Relaxed structures: Pm-3m YMg(110) on P63/mmc Mg(10-10)

7 cells of YMg(110) on 9 of Mg(10-10), with [1-12] along [1-210]; the film is strained by +2.2% and +1.2% in the plane and −0.5% along its normal. The learned potential PET-MAD placed the film on the substrate, for up to three pairs of terminations. DFT then relaxed up to 6 Å on each side of the interface, with the rest of the substrate held and the rest of the film rigid, and the same atoms of each slab alone.

The interface (125 Mg and 35 Y atoms), relaxed in r2SCAN+rVV10:
160
Lattice="-9.4253 0 0 -3.1418 -15.7095 0 0 0 38.4" pbc="T T F"
Mg -9.429 -11.785 6.812
Mg -6.287 -11.785 6.812
Mg -3.146 -11.785 6.812
Mg -9.429 -6.548 6.812
Mg -6.287 -6.548 6.812
Mg -3.146 -6.548 6.812
Mg -9.429 -1.312 6.812
Mg -6.287 -1.312 6.812
Mg -3.146 -1.312 6.812
Mg -11 -14.403 7.576
Mg -7.858 -14.403 7.576
Mg -4.717 -14.403 7.576
Mg -11 -9.166 7.576
Mg -7.858 -9.166 7.576
Mg -4.717 -9.166 7.576
Mg -7.858 -3.93 7.576
Mg -4.717 -3.93 7.576
Mg -1.575 -3.93 7.576
Mg -10.999 -11.783 9.503
Mg -7.857 -11.783 9.503
Mg -4.716 -11.783 9.503
Mg -7.857 -6.546 9.503
Mg -4.716 -6.546 9.503
Mg -1.574 -6.546 9.503
Mg -7.857 -1.31 9.503
Mg -4.716 -1.31 9.503
Mg -1.574 -1.31 9.503
Mg -9.427 -14.4 10.355
Mg -6.285 -14.4 10.355
Mg -3.144 -14.4 10.355
Mg -9.427 -9.163 10.355
Mg -6.285 -9.163 10.355
Mg -3.144 -9.163 10.355
Mg -9.427 -3.927 10.355
Mg -6.285 -3.927 10.355
Mg -3.144 -3.927 10.355
Mg -9.425 -11.782 12.209
Mg -6.284 -11.782 12.209
Mg -3.142 -11.782 12.209
Mg -9.425 -6.546 12.209
Mg -6.284 -6.546 12.209
Mg -3.142 -6.546 12.209
Mg -9.425 -1.309 12.209
Mg -6.284 -1.309 12.209
Mg -3.142 -1.309 12.209
Mg -10.996 -14.4 13.116
Mg -7.854 -14.4 13.116
Mg -4.713 -14.4 13.116
Mg -10.996 -9.164 13.116
Mg -7.854 -9.164 13.116
Mg -4.713 -9.164 13.116
Mg -7.854 -3.927 13.116
Mg -4.713 -3.927 13.116
Mg -1.571 -3.927 13.116
Mg -7.873 -11.807 14.925
Mg -4.695 -11.762 14.925
Mg -1.575 -6.562 14.942
Mg -7.845 -6.532 14.932
Mg -7.853 -1.298 14.947
Mg -1.579 -1.326 14.936
Mg -10.996 -11.786 15.049
Mg -4.726 -6.534 15.009
Mg -4.699 -1.326 15.005
Mg -9.419 -14.39 15.815
Mg -6.264 -14.443 15.802
Mg -3.165 -14.387 15.82
Mg -9.403 -9.188 15.816
Mg -3.147 -9.18 15.813
Mg -6.305 -9.127 15.802
Mg -9.427 -3.93 15.813
Mg -6.307 -3.947 15.851
Mg -3.118 -3.915 15.854
Mg -6.285 -11.788 17.453
Mg -9.374 -6.527 17.564
Mg -9.477 -1.347 17.589
Mg -3.152 -6.612 17.718
Mg -6.274 -1.262 17.713
Mg -9.412 -11.869 17.942
Mg -3.151 -11.705 17.929
Mg -3.077 -1.314 17.933
Mg -6.347 -6.551 17.951
Mg -7.781 -14.348 18.43
Mg -4.788 -9.236 18.427
Mg -10.933 -9.066 18.448
Mg -11.057 -14.508 18.45
Mg -4.712 -3.932 18.5
Mg -4.713 -14.303 18.568
Mg -7.856 -9.265 18.568
Mg -1.547 -4.082 18.564
Mg -7.879 -3.808 18.554
Y -6.285 -11.774 20.689
Y -9.431 -7.183 20.81
Mg -3.195 -6.144 20.778
Mg -6.243 -1.687 20.777
Y -9.421 -0.627 20.836
Mg -6.341 -15.189 20.945
Mg -3.073 -12.923 20.856
Mg -9.497 -10.611 20.861
Mg -6.227 -8.349 20.937
Y -9.423 -13.973 21.138
Y -3.147 -9.562 21.139
Y -6.278 -5.058 21.111
Mg -9.42 -3.903 21.106
Y -3.149 -2.77 21.099
Y -4.701 -14.025 23.524
Y -7.861 -9.518 23.522
Mg -11.055 -15.155 23.606
Mg -7.769 -12.847 23.593
Y -10.997 -11.77 23.613
Mg -4.796 -10.698 23.591
Mg -10.928 -8.383 23.597
Y -4.688 -7.274 23.607
Mg -7.913 -6.169 23.611
Y -1.621 -5.068 23.582
Y -7.802 -2.761 23.591
Mg -1.515 -1.668 23.612
Y -4.737 -0.56 23.605
Mg -4.708 -3.917 23.669
Mg -6.289 -15.127 26.24
Y -9.43 -14.005 26.24
Mg -3.147 -12.883 26.24
Y -6.289 -11.761 26.24
Mg -9.43 -10.639 26.24
Y -3.147 -9.517 26.24
Mg -6.289 -8.395 26.24
Y -9.43 -7.273 26.24
Mg -3.147 -6.151 26.24
Y -6.289 -5.028 26.24
Mg -9.43 -3.906 26.24
Y -3.147 -2.784 26.24
Mg -6.289 -1.662 26.24
Y -9.43 -0.54 26.24
Mg -10.999 -15.13 28.853
Y -4.72 -14.011 28.932
Mg -7.857 -12.886 28.853
Y -11.004 -11.766 28.932
Mg -4.716 -10.641 28.853
Y -7.862 -9.522 28.932
Mg -10.999 -8.397 28.853
Y -4.72 -7.278 28.932
Mg -7.857 -6.153 28.853
Y -1.578 -5.034 28.932
Mg -4.716 -3.909 28.853
Y -7.862 -2.789 28.932
Mg -1.574 -1.665 28.853
Y -4.72 -0.545 28.932
Y -9.427 -14.021 31.416
Y -6.285 -11.777 31.416
Y -3.143 -9.532 31.416
Y -9.427 -7.288 31.416
Y -6.285 -5.044 31.416
Y -3.143 -2.8 31.416
Y -9.427 -0.556 31.416
Mg -6.28 -15.142 31.577
Mg -3.138 -12.897 31.577
Mg -9.422 -10.653 31.577
Mg -6.28 -8.409 31.577
Mg -3.138 -6.165 31.577
Mg -9.422 -3.921 31.577
Mg -6.28 -1.676 31.577

The strained slab of Pm-3m YMg(110) alone (35 Mg and 35 Y atoms), relaxed in r2SCAN+rVV10:
70
Lattice="-9.4253 0 0 -3.1418 -15.7095 0 0 0 24" pbc="T T F"
Mg -6.28 -15.136 6.659
Mg -3.139 -12.893 6.657
Mg -9.422 -10.648 6.657
Mg -6.281 -8.404 6.657
Mg -3.139 -6.159 6.657
Mg -9.422 -3.915 6.655
Mg -6.28 -1.671 6.657
Y -9.427 -14.016 6.832
Y -6.285 -11.77 6.832
Y -3.143 -9.527 6.833
Y -9.426 -7.282 6.832
Y -6.285 -5.038 6.833
Y -3.143 -2.794 6.834
Y -9.425 -0.549 6.833
Y -4.72 -14.005 9.305
Y -11.003 -11.761 9.304
Y -7.862 -9.517 9.304
Y -4.72 -7.274 9.304
Y -1.577 -5.028 9.304
Y -7.862 -2.785 9.304
Y -4.721 -0.542 9.305
Mg -11 -15.126 9.402
Mg -7.858 -12.883 9.401
Mg -4.717 -10.638 9.402
Mg -11 -8.393 9.402
Mg -7.858 -6.15 9.402
Mg -4.718 -3.905 9.402
Mg -1.575 -1.66 9.402
Mg -6.292 -15.118 12.008
Y -9.434 -13.996 12.008
Mg -3.15 -12.874 12.008
Y -6.292 -11.752 12.008
Mg -9.434 -10.63 12.008
Y -3.15 -9.508 12.008
Mg -6.292 -8.386 12.008
Y -9.434 -7.263 12.008
Mg -3.15 -6.141 12.008
Y -6.292 -5.019 12.008
Mg -9.434 -3.897 12.008
Y -3.15 -2.775 12.008
Mg -6.292 -1.653 12.008
Y -9.434 -0.531 12.008
Mg -11.003 -15.121 14.62
Mg -7.861 -12.876 14.62
Mg -4.719 -10.632 14.62
Mg -11.003 -8.388 14.62
Mg -7.861 -6.144 14.62
Mg -4.719 -3.9 14.62
Mg -1.577 -1.655 14.62
Y -4.723 -14.001 14.699
Y -11.007 -11.757 14.699
Y -7.865 -9.513 14.699
Y -4.723 -7.269 14.699
Y -1.582 -5.024 14.699
Y -7.865 -2.78 14.699
Y -4.723 -0.536 14.699
Y -9.43 -14.012 17.183
Y -6.288 -11.767 17.183
Y -3.147 -9.523 17.183
Y -9.43 -7.279 17.183
Y -6.288 -5.035 17.183
Y -3.147 -2.791 17.183
Y -9.43 -0.546 17.183
Mg -6.283 -15.132 17.345
Mg -3.142 -12.888 17.345
Mg -9.425 -10.644 17.345
Mg -6.283 -8.4 17.345
Mg -3.142 -6.155 17.345
Mg -9.425 -3.911 17.345
Mg -6.283 -1.667 17.345
